Relaxed structures: P63/mmc MoS2(0001) on I41/a SrMoO4(001)

10 cells of MoS2(0001) on 3 of SrMoO4(001), with [1-100] along [100]; the film is strained by +1.9% and −1.9% in the plane and +0.5% along its normal. The learned potential PET-MAD placed the film on the substrate, for up to three pairs of terminations. DFT then relaxed up to 6 Å on each side of the interface, with the rest of the substrate held and the rest of the film rigid, and the same atoms of each slab alone.

The interface (61 Mo, 84 O, 80 S and 21 Sr atoms), relaxed in r2SCAN+rVV10:
246
Lattice="5.3917 0 0 0 16.1751 0 0 0 57.6" pbc="T T F"
O 4.553 1.185 6.81
O 0.833 4.214 6.808
O 4.553 6.576 6.81
O 0.833 9.606 6.808
O 4.553 11.968 6.81
O 0.833 14.998 6.808
Mo 5.388 0.002 7.797
Sr 2.691 2.696 7.777
Mo 5.388 5.394 7.797
Sr 2.691 8.088 7.777
Mo 5.388 10.785 7.797
Sr 2.691 13.48 7.777
O 1.288 0.849 8.718
O 4.1 4.542 8.717
O 1.288 6.241 8.718
O 4.1 9.933 8.717
O 1.288 11.633 8.718
O 4.1 15.325 8.717
O 4.12 1.903 9.736
O 1.27 3.488 9.737
O 4.12 7.295 9.736
O 1.27 8.88 9.737
O 4.12 12.687 9.736
O 1.27 14.271 9.737
Sr 2.694 0 10.703
Mo 5.391 2.695 10.695
Sr 2.694 5.392 10.703
Mo 5.391 8.087 10.695
Sr 2.694 10.784 10.703
Mo 5.391 13.479 10.695
O 0.76 1.437 11.683
O 4.63 3.954 11.682
O 0.76 6.829 11.683
O 4.63 9.346 11.682
O 0.76 12.221 11.683
O 4.63 14.738 11.682
O 3.457 1.424 12.704
O 1.934 3.968 12.704
O 3.457 6.816 12.704
O 1.934 9.359 12.704
O 3.457 12.207 12.704
O 1.934 14.751 12.704
Sr 0 0 13.684
Mo 2.696 2.696 13.684
Sr 0 5.392 13.684
Mo 2.696 8.088 13.684
Sr 0 10.783 13.684
Mo 2.696 13.479 13.684
O 1.424 1.935 14.664
O 3.968 3.457 14.664
O 1.424 7.326 14.664
O 3.968 8.849 14.664
O 1.424 12.718 14.664
O 3.968 14.241 14.664
O 3.968 0.761 15.677
O 1.424 4.63 15.677
O 3.968 6.153 15.677
O 1.424 10.022 15.677
O 3.968 11.545 15.677
O 1.424 15.414 15.677
Mo 2.696 0 16.657
Sr 0 2.696 16.657
Mo 2.696 5.392 16.657
Sr 0 8.088 16.657
Mo 2.696 10.783 16.657
Sr 0 13.479 16.657
O 1.934 1.272 17.637
O 3.457 4.12 17.637
O 1.934 6.663 17.637
O 3.457 9.511 17.637
O 1.934 12.055 17.637
O 3.457 14.903 17.637
O 4.63 1.272 18.651
O 0.761 4.12 18.651
O 4.63 6.663 18.651
O 0.761 9.512 18.651
O 4.63 12.055 18.651
O 0.761 14.903 18.651
Mo 0 0 19.631
Sr 2.696 2.696 19.631
Mo 0 5.392 19.631
Sr 2.696 8.088 19.631
Mo 0 10.783 19.631
Sr 2.696 13.479 19.631
O 1.272 0.761 20.611
O 4.12 4.63 20.611
O 1.272 6.153 20.611
O 4.12 10.022 20.611
O 1.272 11.545 20.611
O 4.12 15.414 20.611
O 4.136 1.938 21.641
O 1.243 3.461 21.63
O 4.15 7.321 21.626
O 1.254 8.847 21.632
O 4.143 12.718 21.627
O 1.255 14.245 21.631
Sr 2.697 0.005 22.605
Mo 5.389 2.701 22.635
Sr 2.697 5.391 22.592
Mo 0.005 8.082 22.628
Sr 2.697 10.782 22.594
Mo 0.002 13.481 22.622
O 0.795 1.43 23.592
O 4.582 3.959 23.603
O 0.816 6.828 23.596
O 4.595 9.352 23.584
O 0.809 12.224 23.588
O 4.596 14.745 23.588
O 1.82 4.001 24.532
O 3.576 6.787 24.523
O 3.551 12.173 24.539
O 3.539 1.399 24.585
O 1.854 9.393 24.561
O 1.861 14.793 24.575
Mo 2.733 8.089 25.435
Mo 2.664 2.709 25.455
Sr 0.011 10.788 25.549
Mo 2.709 13.472 25.454
Sr 0.002 5.398 25.567
Sr 5.388 16.172 25.562
O 1.462 1.911 26.449
O 3.932 8.891 26.429
O 3.812 3.545 26.478
O 1.582 7.263 26.462
O 1.523 12.662 26.456
O 3.916 14.248 26.457
S 0.056 0.536 29.146
S 2.75 5.401 29.148
S 0.058 10.259 29.146
S 2.762 2.16 29.165
S 0.07 3.786 29.151
S 0.049 7.011 29.153
S 2.742 8.631 29.165
S 2.764 11.867 29.158
S 0.057 13.483 29.16
S 2.743 15.104 29.158
Mo 1.869 0.546 30.71
Mo 4.568 2.164 30.704
Mo 1.873 3.78 30.709
Mo 4.561 5.397 30.709
Mo 1.862 7.015 30.71
Mo 4.558 8.634 30.702
Mo 1.869 10.254 30.711
Mo 4.563 11.872 30.713
Mo 1.865 13.481 30.711
Mo 4.561 15.095 30.708
S 0.057 0.543 32.258
S 2.761 2.163 32.265
S 0.062 3.78 32.261
S 2.753 5.398 32.265
S 0.052 7.017 32.262
S 2.753 8.633 32.266
S 0.056 10.25 32.259
S 2.757 11.867 32.268
S 0.056 13.484 32.268
S 2.753 15.101 32.266
S 1.888 0.546 35.379
S 4.584 2.164 35.379
S 1.888 3.781 35.379
S 4.584 5.399 35.379
S 1.888 7.016 35.379
S 4.584 8.634 35.379
S 1.888 10.252 35.379
S 4.584 11.869 35.379
S 1.888 13.487 35.379
S 4.584 15.104 35.379
Mo 0.079 0.547 36.934
Mo 2.775 2.164 36.934
Mo 0.079 3.782 36.934
Mo 2.775 5.399 36.934
Mo 0.079 7.017 36.934
Mo 2.775 8.634 36.934
Mo 0.079 10.252 36.934
Mo 2.775 11.869 36.934
Mo 0.079 13.487 36.934
Mo 2.775 15.104 36.934
S 1.887 0.547 38.491
S 4.583 2.164 38.491
S 1.887 3.782 38.491
S 4.583 5.399 38.491
S 1.887 7.017 38.491
S 4.583 8.634 38.491
S 1.887 10.252 38.491
S 4.583 11.869 38.491
S 1.887 13.487 38.491
S 4.583 15.104 38.491
S 0.084 0.545 41.615
S 2.78 2.163 41.615
S 0.084 3.78 41.615
S 2.78 5.398 41.615
S 0.084 7.015 41.615
S 2.78 8.633 41.615
S 0.084 10.25 41.615
S 2.78 11.868 41.615
S 0.084 13.485 41.615
S 2.78 15.103 41.615
Mo 1.894 0.544 43.17
Mo 4.59 2.162 43.17
Mo 1.894 3.779 43.17
Mo 4.59 5.397 43.17
Mo 1.894 7.014 43.17
Mo 4.59 8.632 43.17
Mo 1.894 10.249 43.17
Mo 4.59 11.867 43.17
Mo 1.894 13.484 43.17
Mo 4.59 15.102 43.17
S 0.085 0.544 44.726
S 2.781 2.161 44.726
S 0.085 3.779 44.726
S 2.781 5.396 44.726
S 0.085 7.014 44.726
S 2.781 8.631 44.726
S 0.085 10.249 44.726
S 2.781 11.866 44.726
S 0.085 13.484 44.726
S 2.781 15.101 44.726
S 1.886 0.545 47.777
S 4.582 2.163 47.777
S 1.886 3.78 47.777
S 4.582 5.398 47.777
S 1.886 7.015 47.777
S 4.582 8.633 47.777
S 1.886 10.25 47.777
S 4.582 11.868 47.777
S 1.886 13.485 47.777
S 4.582 15.103 47.777
Mo 0.076 0.544 49.333
Mo 2.772 2.161 49.333
Mo 0.076 3.779 49.333
Mo 2.772 5.396 49.333
Mo 0.076 7.014 49.333
Mo 2.772 8.631 49.333
Mo 0.076 10.249 49.333
Mo 2.772 11.866 49.333
Mo 0.076 13.484 49.333
Mo 2.772 15.101 49.333
S 1.885 0.545 50.888
S 4.581 2.162 50.888
S 1.885 3.78 50.888
S 4.581 5.397 50.888
S 1.885 7.015 50.888
S 4.581 8.632 50.888
S 1.885 10.25 50.888
S 4.581 11.867 50.888
S 1.885 13.485 50.888
S 4.581 15.102 50.888

The strained slab of P63/mmc MoS2(0001) alone (40 Mo and 80 S atoms), relaxed in r2SCAN+rVV10:
120
Lattice="5.3917 0 0 0 16.1751 0 0 0 35.84" pbc="T T F"
S 0.07 0.548 7.087
S 2.766 2.166 7.086
S 0.071 3.783 7.086
S 2.767 5.401 7.087
S 0.07 7.019 7.087
S 2.766 8.636 7.087
S 0.07 10.254 7.087
S 2.766 11.872 7.086
S 0.07 13.489 7.087
S 2.767 15.106 7.086
Mo 1.878 0.548 8.642
Mo 4.574 2.166 8.642
Mo 1.878 3.783 8.642
Mo 4.574 5.4 8.642
Mo 1.878 7.018 8.642
Mo 4.574 8.636 8.643
Mo 1.878 10.253 8.642
Mo 4.574 11.871 8.642
Mo 1.878 13.488 8.642
Mo 4.574 15.106 8.642
S 0.068 0.551 10.197
S 2.764 2.168 10.197
S 0.068 3.785 10.197
S 2.764 5.403 10.197
S 0.068 7.02 10.197
S 2.764 8.639 10.197
S 0.068 10.256 10.197
S 2.764 11.873 10.197
S 0.067 13.491 10.197
S 2.764 15.108 10.198
S 1.867 0.548 13.244
S 4.563 2.166 13.244
S 1.867 3.783 13.244
S 4.563 5.401 13.244
S 1.867 7.018 13.244
S 4.563 8.636 13.244
S 1.867 10.253 13.244
S 4.563 11.871 13.244
S 1.867 13.488 13.244
S 4.563 15.106 13.244
Mo 0.058 0.548 14.8
Mo 2.754 2.166 14.8
Mo 0.058 3.784 14.8
Mo 2.754 5.401 14.8
Mo 0.058 7.019 14.8
Mo 2.754 8.636 14.8
Mo 0.058 10.254 14.8
Mo 2.754 11.871 14.8
Mo 0.058 13.489 14.8
Mo 2.754 15.106 14.8
S 1.866 0.549 16.356
S 4.562 2.166 16.356
S 1.866 3.784 16.356
S 4.562 5.401 16.356
S 1.866 7.019 16.356
S 4.562 8.636 16.356
S 1.866 10.254 16.356
S 4.562 11.871 16.356
S 1.866 13.489 16.356
S 4.562 15.106 16.356
S 0.064 0.547 19.481
S 2.76 2.164 19.481
S 0.064 3.782 19.481
S 2.76 5.399 19.481
S 0.064 7.017 19.481
S 2.76 8.634 19.481
S 0.064 10.252 19.481
S 2.76 11.87 19.481
S 0.064 13.487 19.481
S 2.76 15.104 19.481
Mo 1.873 0.546 21.036
Mo 4.569 2.163 21.036
Mo 1.873 3.781 21.036
Mo 4.569 5.398 21.036
Mo 1.873 7.016 21.036
Mo 4.569 8.633 21.036
Mo 1.873 10.251 21.036
Mo 4.569 11.868 21.036
Mo 1.873 13.486 21.036
Mo 4.569 15.103 21.036
S 0.065 0.545 22.591
S 2.76 2.163 22.591
S 0.065 3.78 22.591
S 2.76 5.398 22.591
S 0.065 7.016 22.591
S 2.76 8.633 22.591
S 0.065 10.251 22.591
S 2.76 11.868 22.591
S 0.065 13.486 22.591
S 2.76 15.103 22.591
S 1.865 0.547 25.642
S 4.561 2.164 25.642
S 1.865 3.782 25.642
S 4.561 5.399 25.642
S 1.865 7.017 25.642
S 4.561 8.634 25.642
S 1.865 10.252 25.642
S 4.561 11.869 25.642
S 1.865 13.487 25.642
S 4.561 15.104 25.642
Mo 0.055 0.545 27.198
Mo 2.751 2.163 27.198
Mo 0.055 3.78 27.198
Mo 2.751 5.398 27.198
Mo 0.055 7.015 27.198
Mo 2.751 8.633 27.198
Mo 0.055 10.25 27.198
Mo 2.751 11.868 27.198
Mo 0.055 13.485 27.198
Mo 2.751 15.103 27.198
S 1.864 0.546 28.754
S 4.56 2.164 28.754
S 1.864 3.781 28.754
S 4.56 5.399 28.754
S 1.864 7.016 28.754
S 4.56 8.634 28.754
S 1.864 10.251 28.754
S 4.56 11.869 28.754
S 1.864 13.486 28.754
S 4.56 15.104 28.754
